Relaxed crystal structures

YBiThTe2 (R3m), relaxed in r2SCAN+D4:
{"group": "R3m", "cell": {"a": 4.502, "c": 31.562}, "sites": [["Bi", "3a", 0, 0, 0], ["Y", "3a", 0, 0, 0.3967], ["Th", "3a", 0, 0, 0.6057], ["Te", "3a", 0, 0, 0.7776], ["Te", "3a", 0, 0, 0.2175]]}

Fr2Li11Bi3Te2 (R3m), relaxed in r2SCAN+D4:
{"group": "R3m", "cell": {"a": 4.798, "c": 75.419}, "sites": [["Bi", "3a", 0, 0, 0], ["Bi", "3a", 0, 0, 0.7715], ["Bi", "3a", 0, 0, 0.5618], ["Te", "3a", 0, 0, 0.3866], ["Te", "3a", 0, 0, 0.2801], ["Fr", "3a", 0, 0, 0.4723], ["Fr", "3a", 0, 0, 0.1944], ["Li", "3a", 0, 0, 0.0398], ["Li", "3a", 0, 0, 0.9603], ["Li", "3a", 0, 0, 0.0997], ["Li", "3a", 0, 0, 0.9004], ["Li", "3a", 0, 0, 0.6667], ["Li", "3a", 0, 0, 0.7324], ["Li", "3a", 0, 0, 0.601], ["Li", "3a", 0, 0, 0.3509], ["Li", "3a", 0, 0, 0.3158], ["Li", "3a", 0, 0, 0.423], ["Li", "3a", 0, 0, 0.2437]]}

Fr2Li11Bi3Te2 (R3m), relaxed in r2SCAN+D4:
{"group": "R3m", "cell": {"a": 4.791, "c": 80.264}, "sites": [["Bi", "3a", 0, 0, 0], ["Bi", "3a", 0, 0, 0.3864], ["Bi", "3a", 0, 0, 0.2802], ["Te", "3a", 0, 0, 0.1029], ["Te", "3a", 0, 0, 0.8971], ["Fr", "3a", 0, 0, 0.7988], ["Fr", "3a", 0, 0, 0.5346], ["Li", "3a", 0, 0, 0.0357], ["Li", "3a", 0, 0, 0.9643], ["Li", "3a", 0, 0, 0.0697], ["Li", "3a", 0, 0, 0.9303], ["Li", "3a", 0, 0, 0.6667], ["Li", "3a", 0, 0, 0.7197], ["Li", "3a", 0, 0, 0.6136], ["Li", "3a", 0, 0, 0.3507], ["Li", "3a", 0, 0, 0.3159], ["Li", "3a", 0, 0, 0.425], ["Li", "3a", 0, 0, 0.2416]]}

Bi3Mo4Sb3Te8 (P3), relaxed in r2SCAN+D4:
{"group": "P3", "cell": {"a": 7.146, "c": 12.89}, "sites": [["Mo", "1a", 0, 0, 0], ["Mo", "3d", 0.4996, -0.0009, 0], ["Te", "1b", "1/3", "2/3", 0.1389], ["Te", "1b", "1/3", "2/3", 0.8608], ["Te", "3d", 0.8343, 0.6665, 0.1379], ["Te", "3d", 0.8322, 0.6665, 0.8618], ["Bi", "3d", 0.3333, -0.0004, 0.4329], ["Sb", "3d", 0.6662, -0.0005, 0.5643]]}

La4Bi2Te3 (P-3m1), relaxed in r2SCAN+D4:
{"group": "P-3m1", "cell": {"a": 4.71, "c": 18.192}, "sites": [["Te", "1a", 0, 0, 0], ["La", "2d", "1/3", "2/3", 0.1104], ["Bi", "2d", "1/3", "2/3", 0.7951], ["La", "2c", 0, 0, 0.3228], ["Te", "2d", "1/3", "2/3", 0.4062]]}

Li2YBiTe (R-3m), relaxed in r2SCAN+D4:
{"group": "R-3m", "cell": {"a": 4.659, "c": 43.832}, "sites": [["Bi", "6c", 0, 0, 0.7144], ["Li", "6c", 0, 0, 0.3517], ["Li", "6c", 0, 0, 0.0548], ["Y", "6c", 0, 0, 0.4299], ["Te", "6c", 0, 0, 0.127]]}

Li2LaBiTe (R-3m), relaxed in r2SCAN+D4:
{"group": "R-3m", "cell": {"a": 4.804, "c": 45.005}, "sites": [["Bi", "6c", 0, 0, 0.7135], ["Li", "6c", 0, 0, 0.3505], ["Li", "6c", 0, 0, 0.0467], ["La", "6c", 0, 0, 0.4302], ["Te", "6c", 0, 0, 0.1281]]}

LiThBiTe (P-3m1), relaxed in r2SCAN+D4:
{"group": "P-3m1", "cell": {"a": 4.596, "c": 14.448}, "sites": [["Bi", "2d", "1/3", "2/3", 0.1357], ["Li", "2d", "1/3", "2/3", 0.9347], ["Th", "2c", 0, 0, 0.2652], ["Te", "2d", "1/3", "2/3", 0.6179]]}

Li4ThBi2Te (R-3m), relaxed in r2SCAN+rVV10:
{"group": "R-3m", "cell": {"a": 4.621, "c": 34.002}, "sites": [["Te", "3a", 0, 0, 0], ["Th", "3b", 0, 0, 0.5], ["Bi", "6c", 0, 0, 0.7793], ["Li", "6c", 0, 0, 0.6932], ["Li", "6c", 0, 0, 0.0822]]}

Li5BiTe (P63/mmc), relaxed in r2SCAN+D4:
{"group": "P6_3/mmc", "cell": {"a": 4.688, "c": 16.081}, "sites": [["Te", "2a", 0, 0, 0], ["Bi", "2c", "1/3", "2/3", 0.25], ["Li", "2d", "1/3", "2/3", 0.75], ["Li", "4f", "1/3", "2/3", 0.0628], ["Li", "4e", 0, 0, 0.168]]}

Li17Th2Bi5Te5 (P3m1), relaxed in r2SCAN+rVV10:
{"group": "P3m1", "cell": {"a": 4.652, "c": 38.312}, "sites": [["Te", "1a", 0, 0, 0], ["Th", "1c", "2/3", "1/3", 0.0431], ["Bi", "1b", "1/3", "2/3", 0.0907], ["Bi", "1a", 0, 0, 0.1982], ["Te", "1b", "1/3", "2/3", 0.3031], ["Bi", "1c", "2/3", "1/3", 0.4081], ["Te", "1b", "1/3", "2/3", 0.5132], ["Bi", "1a", 0, 0, 0.6181], ["Te", "1b", "1/3", "2/3", 0.7234], ["Bi", "1c", "2/3", "1/3", 0.8228], ["Th", "1a", 0, 0, 0.8708], ["Te", "1b", "1/3", "2/3", 0.9136], ["Li", "1a", 0, 0, 0.1204], ["Li", "1b", "1/3", "2/3", 0.1639], ["Li", "1c", "2/3", "1/3", 0.1962], ["Li", "1b", "1/3", "2/3", 0.2326], ["Li", "1a", 0, 0, 0.2769], ["Li", "1c", "2/3", "1/3", 0.3296], ["Li", "1b", "1/3", "2/3", 0.3737], ["Li", "1a", 0, 0, 0.4082], ["Li", "1b", "1/3", "2/3", 0.4426], ["Li", "1c", "2/3", "1/3", 0.4868], ["Li", "1a", 0, 0, 0.5396], ["Li", "1b", "1/3", "2/3", 0.5837], ["Li", "1c", "2/3", "1/3", 0.6182], ["Li", "1b", "1/3", "2/3", 0.6527], ["Li", "1a", 0, 0, 0.6966], ["Li", "1c", "2/3", "1/3", 0.7464], ["Li", "1b", "1/3", "2/3", 0.7961]]}

Li2YBiTe (P-3m1), relaxed in r2SCAN+D4:
{"group": "P-3m1", "cell": {"a": 4.527, "c": 14.844}, "sites": [["Bi", "2d", "1/3", "2/3", 0.133], ["Li", "2d", "1/3", "2/3", 0.9372], ["Y", "2c", 0, 0, 0.2428], ["Te", "2d", "1/3", "2/3", 0.6259], ["Li", "2d", "1/3", "2/3", 0.4362]]}

Li4Th2Bi2Te3 (R-3m), relaxed in r2SCAN+D4:
{"group": "R-3m", "cell": {"a": 4.594, "c": 54.619}, "sites": [["Te", "3a", 0, 0, 0], ["Te", "6c", 0, 0, 0.1355], ["Bi", "6c", 0, 0, 0.7369], ["Th", "6c", 0, 0, 0.4378], ["Li", "6c", 0, 0, 0.6834], ["Li", "6c", 0, 0, 0.0512]]}
